Relaxed structures: amorphous Ba0.6Nd0.4O1.2 on 4H-SiC

The learned potential PET-MAD made the insulator by melting and quenching. DFT then relaxed each cell, the stacks only partly.

A periodic stack with two interfaces, and hydrogen caps where the channel is cut (Ba24C120H24Nd16O60Si120), relaxed in r2SCAN:
364
Lattice="9.2284 5.328 0 -9.2284 5.328 0 0 0 53.1091" pbc="T T T"
Si 1.531 2.652 0.024
C 3.06 7.116 0.536
C 3.047 1.76 0.641
Si -1.543 2.666 0.59
C 1.566 4.441 0.602
C 4.628 4.437 0.57
C -4.622 4.459 0.576
C 7.673 4.454 0.641
C -3.095 7.083 0.618
C -0.059 7.082 0.558
C 1.497 9.764 0.59
C -3.115 1.807 0.667
C -0.005 1.762 0.685
C -1.535 4.454 0.653
Si -4.622 4.448 2.477
Si 1.555 4.446 2.492
Si 4.617 4.432 2.477
Si -6.151 7.102 2.507
Si -3.083 7.099 2.491
Si -0.009 7.101 2.473
Si 3.07 7.109 2.463
Si -1.539 9.76 2.505
Si 1.529 9.762 2.483
Si 0.015 1.761 2.581
Si -1.539 4.462 2.569
Si 6.128 7.101 2.573
C -1.538 0.888 3.142
C 1.538 0.888 3.142
C -6.152 3.552 3.142
C -3.076 3.552 3.142
C 0 3.552 3.142
C 3.076 3.552 3.142
C 6.152 3.552 3.142
C -4.614 6.216 3.142
C -1.538 6.216 3.142
C 1.538 6.216 3.142
C 4.614 6.216 3.142
C 0 8.88 3.142
Si -1.538 0.888 5.036
Si 1.538 0.888 5.036
Si -6.152 3.552 5.036
Si -3.076 3.552 5.036
Si 0 3.552 5.036
Si 3.076 3.552 5.036
Si 6.152 3.552 5.036
Si -4.614 6.216 5.036
Si -1.538 6.216 5.036
Si 1.538 6.216 5.036
Si 4.614 6.216 5.036
Si 0 8.88 5.036
C -3.076 1.776 5.666
C 0 1.776 5.666
C 3.076 1.776 5.666
C -7.69 4.44 5.666
C -4.614 4.44 5.666
C -1.538 4.44 5.666
C 1.538 4.44 5.666
C 4.614 4.44 5.666
C 7.69 4.44 5.666
C -3.076 7.104 5.666
C 0 7.104 5.666
C 3.076 7.104 5.666
Si -3.076 1.776 7.554
Si 0 1.776 7.554
Si 3.076 1.776 7.554
Si -7.69 4.44 7.554
Si -4.614 4.44 7.554
Si -1.538 4.44 7.554
Si 1.538 4.44 7.554
Si 4.614 4.44 7.554
Si 7.69 4.44 7.554
Si -3.076 7.104 7.554
Si 0 7.104 7.554
Si 3.076 7.104 7.554
C 0 0 8.178
C -4.614 2.664 8.178
C -1.538 2.664 8.178
C 1.538 2.664 8.178
C 4.614 2.664 8.178
C -6.152 5.328 8.178
C -3.076 5.328 8.178
C 0 5.328 8.178
C 3.076 5.328 8.178
C 6.152 5.328 8.178
C -1.538 7.992 8.178
C 1.538 7.992 8.178
Si 0 0 10.071
Si -4.614 2.664 10.071
Si -1.538 2.664 10.071
Si 1.538 2.664 10.071
Si 4.614 2.664 10.071
Si -6.152 5.328 10.071
Si -3.076 5.328 10.071
Si 0 5.328 10.071
Si 3.076 5.328 10.071
Si 6.152 5.328 10.071
Si -1.538 7.992 10.071
Si 1.538 7.992 10.071
C -3.076 1.776 10.702
C 0 1.776 10.702
C 3.076 1.776 10.702
C -7.69 4.44 10.702
C -4.614 4.44 10.702
C -1.538 4.44 10.702
C 1.538 4.44 10.702
C 4.614 4.44 10.702
C 7.69 4.44 10.702
C -3.076 7.104 10.702
C 0 7.104 10.702
C 3.076 7.104 10.702
H -3.076 1.776 11.772
H 0 1.776 11.772
H 3.076 1.776 11.772
H -7.69 4.44 11.772
H -4.614 4.44 11.772
H -1.538 4.44 11.772
H 1.538 4.44 11.772
H 4.614 4.44 11.772
H 7.69 4.44 11.772
H -3.076 7.104 11.772
H 0 7.104 11.772
H 3.076 7.104 11.772
H -3.076 1.776 15.632
H 0 1.776 15.632
H 3.076 1.776 15.632
H -7.69 4.44 15.632
H -4.614 4.44 15.632
H -1.538 4.44 15.632
H 1.538 4.44 15.632
H 4.614 4.44 15.632
H 7.69 4.44 15.632
H -3.076 7.104 15.632
H 0 7.104 15.632
H 3.076 7.104 15.632
C -3.076 1.776 16.702
C 0 1.776 16.702
C 3.076 1.776 16.702
C -7.69 4.44 16.702
C -4.614 4.44 16.702
C -1.538 4.44 16.702
C 1.538 4.44 16.702
C 4.614 4.44 16.702
C 7.69 4.44 16.702
C -3.076 7.104 16.702
C 0 7.104 16.702
C 3.076 7.104 16.702
Si 0 0 17.333
Si -4.614 2.664 17.333
Si -1.538 2.664 17.333
Si 1.538 2.664 17.333
Si 4.614 2.664 17.333
Si -6.152 5.328 17.333
Si -3.076 5.328 17.333
Si 0 5.328 17.333
Si 3.076 5.328 17.333
Si 6.152 5.328 17.333
Si -1.538 7.992 17.333
Si 1.538 7.992 17.333
C 0 0 19.227
C -4.614 2.664 19.227
C -1.538 2.664 19.227
C 1.538 2.664 19.227
C 4.614 2.664 19.227
C -6.152 5.328 19.227
C -3.076 5.328 19.227
C 0 5.328 19.227
C 3.076 5.328 19.227
C 6.152 5.328 19.227
C -1.538 7.992 19.227
C 1.538 7.992 19.227
Si -3.076 1.776 19.85
Si 0 1.776 19.85
Si 3.076 1.776 19.85
Si -7.69 4.44 19.85
Si -4.614 4.44 19.85
Si -1.538 4.44 19.85
Si 1.538 4.44 19.85
Si 4.614 4.44 19.85
Si 7.69 4.44 19.85
Si -3.076 7.104 19.85
Si 0 7.104 19.85
Si 3.076 7.104 19.85
C -3.076 1.776 21.738
C 0 1.776 21.738
C 3.076 1.776 21.738
C -7.69 4.44 21.738
C -4.614 4.44 21.738
C -1.538 4.44 21.738
C 1.538 4.44 21.738
C 4.614 4.44 21.738
C 7.69 4.44 21.738
C -3.076 7.104 21.738
C 0 7.104 21.738
C 3.076 7.104 21.738
Si -1.538 0.888 22.369
Si 1.538 0.888 22.369
Si -6.152 3.552 22.369
Si -3.076 3.552 22.369
Si 0 3.552 22.369
Si 3.076 3.552 22.369
Si 6.152 3.552 22.369
Si -4.614 6.216 22.369
Si -1.538 6.216 22.369
Si 1.538 6.216 22.369
Si 4.614 6.216 22.369
Si 0 8.88 22.369
C -1.538 0.888 24.262
C 1.538 0.888 24.262
C -6.152 3.552 24.262
C -3.076 3.552 24.262
C 0 3.552 24.262
C 3.076 3.552 24.262
C 6.152 3.552 24.262
C -4.614 6.216 24.262
C -1.538 6.216 24.262
C 1.538 6.216 24.262
C 4.614 6.216 24.262
C 0 8.88 24.262
Si 1.528 4.442 24.801
Si 4.629 4.428 24.845
Si 3.079 7.114 24.846
Si -3.063 1.781 24.924
Si 0.009 1.773 24.915
Si -1.534 4.45 24.94
Si -6.15 7.097 24.877
Si -3.077 7.091 24.931
Si -0.005 7.116 24.906
Si -1.537 9.762 24.906
Si 1.528 9.771 24.898
Si -4.615 4.44 24.955
C 3.079 1.793 26.718
C 1.538 4.481 26.657
C -3.042 1.779 26.83
C 0.044 1.788 26.82
C 4.641 4.42 26.762
C -3.079 7.08 26.821
C 0.018 7.141 26.786
C 3.098 7.109 26.782
C -1.55 9.745 26.776
C 1.523 9.774 26.766
C -4.639 4.428 26.914
C -1.498 4.464 26.875
Si 3.101 5.311 26.93
Si 1.616 2.753 27.345
Si 6.177 5.305 27.447
Si -6.231 5.392 27.444
Si 0.083 5.401 27.417
Si -4.636 7.951 27.437
Si 1.55 8.029 27.42
Si -0.032 10.63 27.41
Si -1.485 2.667 27.47
Si -3.079 5.323 27.545
Si 4.646 7.941 27.507
Si -1.549 7.973 27.483
O 1.74 3.147 28.916
O 4.464 2.631 29.018
O 6.101 5.207 29.047
O 9.086 5.279 29.042
O 0.412 5.486 29.033
O -6.512 5.588 29.03
O 1.767 8.014 29.03
O -1.389 2.637 29.12
O 4.569 7.661 29.146
O -1.539 7.889 29.095
O -3.057 5.211 29.192
Nd 0.976 1.532 30.149
Nd 2.819 6.162 30.108
Nd -1.144 4.722 30.422
Ba -5.208 4.335 30.676
Nd 6.505 6.72 30.719
Ba -3.463 8.447 30.831
Ba 0.1 8.694 30.767
O 4.521 5.484 31.416
O -0.399 2.776 31.732
O 2.356 7.404 31.919
O -7.753 5.684 32.134
O -0.728 6.271 32.145
O -3.392 3.183 32.168
O 7.429 5.241 32.397
Nd -0.177 1.255 33.363
O -3.745 6.888 33.393
Ba 4.534 6.633 33.609
Ba -2.18 4.973 33.73
Nd 0.889 7.158 33.771
Ba -5.909 5.86 33.989
Ba -2.514 8.855 34.363
O 1.322 1.769 35.063
O 2.551 6.802 35.232
O 0.117 8.823 35.167
O -0.218 5.693 35.253
O 4.847 4.736 35.648
Ba 2.16 4.421 36.059
O -5.929 4.937 36.336
O 7.894 5.938 36.579
Nd -8.258 5.363 36.706
Nd -0.212 7.297 36.961
O -2.371 7.927 37.341
Nd 6.011 4.858 37.507
Ba 3.399 8.043 37.521
Ba -1.091 2.737 37.753
Ba -4.812 6.795 37.833
O 1.094 5.611 38.187
O 1.35 1.808 38.324
O 1.013 8.846 38.316
O 5.814 6.949 38.767
O 4.128 4.004 38.91
O -5.094 4.999 39.518
Nd 1.863 3.663 39.686
O -0.461 4.047 40.147
Ba 0.261 6.563 40.339
Ba -3.064 3.894 40.443
Ba -7.254 5.238 40.528
Ba 4.779 5.57 40.834
O 2.276 5.637 41.418
O 1.864 2.274 41.514
O -2.951 2.23 42.468
O -2.451 5.369 42.528
Ba -0.291 3.229 42.645
O 5.74 3.987 43.248
O -6.296 4.86 43.297
Ba 3.368 2.381 43.54
Nd -2.285 7.277 43.699
Nd -4.226 4.219 43.871
Ba 2.162 6.237 44.024
Nd 6.277 6.113 44.147
O -0.05 7.705 44.066
O 1.522 3.847 44.518
O 4.58 7.433 44.825
O -0.778 1.098 44.865
O -3.786 6.191 44.934
Ba 0.97 9.812 44.871
Ba 0.25 2.898 46.475
O -6.735 4.374 48.774
O 1.653 6.173 48.83
O -0.084 2.612 48.903
O 2.94 2.401 48.953
Ba -4.603 5.848 49.692
Nd 1.751 4.113 49.888
Nd -7.858 6.092 49.884
Ba -0.625 6.816 49.927
Nd 2.879 7.779 49.917
Ba 5.425 4.086 50.05
Ba -1.778 2.628 50.754
O -4.525 2.733 51.375
O 0.014 5.037 51.442
O -2.854 5.21 51.415
O -6.26 5.294 51.44
O 3.169 5.306 51.353
O 1.294 7.956 51.42
O -1.816 8.197 51.446
O -0.158 0.194 51.456
O 1.368 2.536 51.532
O 6.253 5.682 51.517
O -4.697 7.811 51.478
Si -4.636 2.711 53.01
Si -3.071 5.33 53.024
Si 3.107 5.327 53.002
Si -1.624 8.034 53.05
Si -6.19 5.326 53.065
Si 0.025 5.278 53.063
Si 9.174 5.322 53.057
Si 6.175 5.369 53.102
Si -4.641 7.942 53.087
Si 1.464 7.99 53.053

A periodic stack with two interfaces, and hydrogen caps where the channel is cut (Ba24C120H24Nd16O60Si120), relaxed in r2SCAN:
364
Lattice="9.2284 5.328 0 -9.2284 5.328 0 0 0 50.5548" pbc="T T T"
Si -6.123 5.333 0.372
C -3.054 1.765 0.526
C 1.516 4.434 0.534
C 3.073 7.093 0.543
Si -1.53 7.988 0.508
C 0.021 1.766 0.616
C -4.59 4.414 0.594
C 4.603 4.423 0.585
C -7.69 4.462 0.609
C -1.527 4.452 0.627
C 7.69 4.455 0.612
C -6.109 7.114 0.646
C -3.061 7.071 0.666
C 0.043 7.144 0.675
Si 6.15 7.098 2.443
Si 0.003 1.778 2.483
Si 3.079 1.79 2.542
Si -7.694 4.444 2.531
Si -4.602 4.423 2.524
Si -1.532 4.436 2.487
Si 1.527 4.434 2.451
Si 4.607 4.444 2.47
Si 7.686 4.461 2.539
Si 3.08 7.096 2.453
Si -3.081 7.092 2.561
Si 0.022 7.099 2.562
C -1.538 0.888 3.142
C 1.538 0.888 3.142
C -6.152 3.552 3.142
C -3.076 3.552 3.142
C 0 3.552 3.142
C 3.076 3.552 3.142
C 6.152 3.552 3.142
C -4.614 6.216 3.142
C -1.538 6.216 3.142
C 1.538 6.216 3.142
C 4.614 6.216 3.142
C 0 8.88 3.142
Si -1.538 0.888 5.036
Si 1.538 0.888 5.036
Si -6.152 3.552 5.036
Si -3.076 3.552 5.036
Si 0 3.552 5.036
Si 3.076 3.552 5.036
Si 6.152 3.552 5.036
Si -4.614 6.216 5.036
Si -1.538 6.216 5.036
Si 1.538 6.216 5.036
Si 4.614 6.216 5.036
Si 0 8.88 5.036
C -3.076 1.776 5.666
C 0 1.776 5.666
C 3.076 1.776 5.666
C -7.69 4.44 5.666
C -4.614 4.44 5.666
C -1.538 4.44 5.666
C 1.538 4.44 5.666
C 4.614 4.44 5.666
C 7.69 4.44 5.666
C -3.076 7.104 5.666
C 0 7.104 5.666
C 3.076 7.104 5.666
Si -3.076 1.776 7.554
Si 0 1.776 7.554
Si 3.076 1.776 7.554
Si -7.69 4.44 7.554
Si -4.614 4.44 7.554
Si -1.538 4.44 7.554
Si 1.538 4.44 7.554
Si 4.614 4.44 7.554
Si 7.69 4.44 7.554
Si -3.076 7.104 7.554
Si 0 7.104 7.554
Si 3.076 7.104 7.554
C 0 0 8.178
C -4.614 2.664 8.178
C -1.538 2.664 8.178
C 1.538 2.664 8.178
C 4.614 2.664 8.178
C -6.152 5.328 8.178
C -3.076 5.328 8.178
C 0 5.328 8.178
C 3.076 5.328 8.178
C 6.152 5.328 8.178
C -1.538 7.992 8.178
C 1.538 7.992 8.178
Si 0 0 10.071
Si -4.614 2.664 10.071
Si -1.538 2.664 10.071
Si 1.538 2.664 10.071
Si 4.614 2.664 10.071
Si -6.152 5.328 10.071
Si -3.076 5.328 10.071
Si 0 5.328 10.071
Si 3.076 5.328 10.071
Si 6.152 5.328 10.071
Si -1.538 7.992 10.071
Si 1.538 7.992 10.071
C -3.076 1.776 10.702
C 0 1.776 10.702
C 3.076 1.776 10.702
C -7.69 4.44 10.702
C -4.614 4.44 10.702
C -1.538 4.44 10.702
C 1.538 4.44 10.702
C 4.614 4.44 10.702
C 7.69 4.44 10.702
C -3.076 7.104 10.702
C 0 7.104 10.702
C 3.076 7.104 10.702
H -3.076 1.776 11.772
H 0 1.776 11.772
H 3.076 1.776 11.772
H -7.69 4.44 11.772
H -4.614 4.44 11.772
H -1.538 4.44 11.772
H 1.538 4.44 11.772
H 4.614 4.44 11.772
H 7.69 4.44 11.772
H -3.076 7.104 11.772
H 0 7.104 11.772
H 3.076 7.104 11.772
H -3.076 1.776 15.632
H 0 1.776 15.632
H 3.076 1.776 15.632
H -7.69 4.44 15.632
H -4.614 4.44 15.632
H -1.538 4.44 15.632
H 1.538 4.44 15.632
H 4.614 4.44 15.632
H 7.69 4.44 15.632
H -3.076 7.104 15.632
H 0 7.104 15.632
H 3.076 7.104 15.632
C -3.076 1.776 16.702
C 0 1.776 16.702
C 3.076 1.776 16.702
C -7.69 4.44 16.702
C -4.614 4.44 16.702
C -1.538 4.44 16.702
C 1.538 4.44 16.702
C 4.614 4.44 16.702
C 7.69 4.44 16.702
C -3.076 7.104 16.702
C 0 7.104 16.702
C 3.076 7.104 16.702
Si 0 0 17.333
Si -4.614 2.664 17.333
Si -1.538 2.664 17.333
Si 1.538 2.664 17.333
Si 4.614 2.664 17.333
Si -6.152 5.328 17.333
Si -3.076 5.328 17.333
Si 0 5.328 17.333
Si 3.076 5.328 17.333
Si 6.152 5.328 17.333
Si -1.538 7.992 17.333
Si 1.538 7.992 17.333
C 0 0 19.227
C -4.614 2.664 19.227
C -1.538 2.664 19.227
C 1.538 2.664 19.227
C 4.614 2.664 19.227
C -6.152 5.328 19.227
C -3.076 5.328 19.227
C 0 5.328 19.227
C 3.076 5.328 19.227
C 6.152 5.328 19.227
C -1.538 7.992 19.227
C 1.538 7.992 19.227
Si -3.076 1.776 19.85
Si 0 1.776 19.85
Si 3.076 1.776 19.85
Si -7.69 4.44 19.85
Si -4.614 4.44 19.85
Si -1.538 4.44 19.85
Si 1.538 4.44 19.85
Si 4.614 4.44 19.85
Si 7.69 4.44 19.85
Si -3.076 7.104 19.85
Si 0 7.104 19.85
Si 3.076 7.104 19.85
C -3.076 1.776 21.738
C 0 1.776 21.738
C 3.076 1.776 21.738
C -7.69 4.44 21.738
C -4.614 4.44 21.738
C -1.538 4.44 21.738
C 1.538 4.44 21.738
C 4.614 4.44 21.738
C 7.69 4.44 21.738
C -3.076 7.104 21.738
C 0 7.104 21.738
C 3.076 7.104 21.738
Si -1.538 0.888 22.369
Si 1.538 0.888 22.369
Si -6.152 3.552 22.369
Si -3.076 3.552 22.369
Si 0 3.552 22.369
Si 3.076 3.552 22.369
Si 6.152 3.552 22.369
Si -4.614 6.216 22.369
Si -1.538 6.216 22.369
Si 1.538 6.216 22.369
Si 4.614 6.216 22.369
Si 0 8.88 22.369
C -1.538 0.888 24.262
C 1.538 0.888 24.262
C -6.152 3.552 24.262
C -3.076 3.552 24.262
C 0 3.552 24.262
C 3.076 3.552 24.262
C 6.152 3.552 24.262
C -4.614 6.216 24.262
C -1.538 6.216 24.262
C 1.538 6.216 24.262
C 4.614 6.216 24.262
C 0 8.88 24.262
Si -7.688 4.44 24.78
Si 7.67 4.441 24.844
Si -3.08 1.786 24.93
Si -0.005 1.792 24.876
Si -4.607 4.439 24.906
Si -1.54 4.432 24.928
Si -6.134 7.104 24.942
Si -3.07 7.106 24.936
Si -0.011 7.087 24.854
Si 3.084 7.09 24.872
Si 1.533 4.426 24.96
Si 4.604 4.439 24.953
C 7.654 4.456 26.734
C 1.504 9.748 26.676
C -3.089 1.787 26.804
C -0.004 1.788 26.816
C -4.635 4.418 26.771
C -1.547 4.428 26.802
C -3.033 7.115 26.84
C -0.017 7.085 26.762
C 3.072 7.081 26.802
C 1.498 4.409 26.879
C 4.593 4.442 26.859
C -6.127 7.068 26.851
Si 9.193 5.333 26.961
Si 1.522 7.957 26.991
Si -6.182 5.244 27.407
Si -3.094 5.298 27.429
Si -1.488 8.054 27.45
Si 1.568 2.611 27.538
Si -1.577 2.676 27.524
Si -0.056 5.324 27.528
Si 6.128 5.365 27.498
Si -4.564 7.992 27.521
Si 4.61 7.989 27.478
Si 3.024 5.294 27.554
O -6.521 4.9 28.949
O -3.169 5.217 29.035
O -1.2 8.306 29.026
O 1.584 2.39 29.136
O -1.52 2.662 29.133
O 2.901 5.388 29.148
O 6.307 5.358 29.076
O -0.222 5.578 29.123
O 4.502 7.931 29.077
O -4.451 7.952 29.156
Ba 8.627 5.589 30.318
Nd -5.771 6.517 30.376
Nd -2.024 6.707 30.465
Ba 2.253 7.668 30.571
Nd -3.273 3.417 30.726
Ba 0.787 4.039 31.021
Ba 4.698 4.852 31.009
O -3.986 5.528 31.568
O 1.363 9.743 31.797
O 2.68 2.228 32.167
O 7.082 5.042 32.237
O 4.641 7.412 32.155
O -1.507 3.111 32.287
O -0.798 6.658 32.27
O 2.444 5.278 32.628
Ba -6.072 5.124 33.455
Nd -2.368 1.497 33.626
Ba -0.302 8.912 33.565
Nd 2.567 3.372 34.218
Nd 3.311 6.797 34.157
Ba -1.324 4.968 34.283
O 1.911 8.434 34.882
O -3.967 2.338 35.11
O 0.655 3.663 35.363
O 3.788 4.87 35.422
O 8.053 5.869 35.386
O -6.531 6.701 35.443
O -2.561 5.444 36.483
Nd 0.578 1.467 36.58
Ba -5.323 4.2 36.757
Ba 5.59 6.025 36.973
Ba 1.936 4.631 37.64
Ba 0.731 8.125 37.642
O 2.918 7.113 37.831
O -7.749 5.084 37.858
Ba -3.929 7.403 37.966
O -0.043 2.895 38.371
Nd -2.037 4.352 38.383
O -3.147 2.351 38.772
O -4.325 5.228 38.995
O 3.22 3.139 39.344
O -0.596 5.96 39.395
O -2.753 8.84 39.899
Ba -6.75 5.798 40.149
Ba 3.866 7.902 40.171
Ba 7.311 6.169 40.433
O 1.048 8.708 40.839
Nd -0.962 7.692 40.882
Ba 0.565 3.738 40.958
Nd 4.409 3.826 41.182
O 4.986 5.96 41.445
O -1.539 2.778 42.191
O -5.578 4.246 42.209
O 1.285 1.538 42.314
O 2.445 4.439 42.638
O -1.476 6.604 42.788
Ba -3.274 4.565 43.075
O -0.943 9.744 43.06
O -4.411 8.064 43.172
Nd 1.615 9.384 43.183
Nd -0.479 1.384 43.71
Ba 4.065 6.133 43.871
Nd 2.641 2.58 44.228
Nd -2.412 8.407 44.203
Ba 0.364 5.611 44.256
O 1.962 7.583 44.546
O -7.789 5.703 44.897
O 0.309 3.077 45.026
O -3.687 3.758 45.653
O 2.787 4.696 45.788
O 6.051 4.747 45.76
O -1.795 6.895 45.935
O -5.249 7.158 46.168
Nd -3.55 5.687 46.753
Ba 2.828 7.22 47.084
Ba -2.66 1.782 47.182
Nd 4.416 3.923 47.214
Ba -7.256 5.694 47.299
Ba 0.609 4.004 47.413
Ba -1.151 8.29 47.998
O -4.627 2.673 48.798
O 6.147 5.08 48.831
O 3.064 5.231 48.793
O 1.756 2.404 48.901
O -1.272 2.801 48.893
O -3.085 5.32 48.905
O -0.158 5.794 48.938
O -4.389 7.773 48.929
O 1.43 8.211 48.869
O -0.072 10.582 48.86
Si 3.063 5.298 50.42
Si 6.121 5.293 50.434
Si 4.622 7.959 50.406
Si -0.006 0.036 50.458
Si 1.559 2.619 50.485
Si -1.476 2.692 50.476
Si -3.037 5.3 50.491
Si -0.04 5.395 50.49
Si -4.559 7.972 50.505
Si 1.563 8.028 50.471
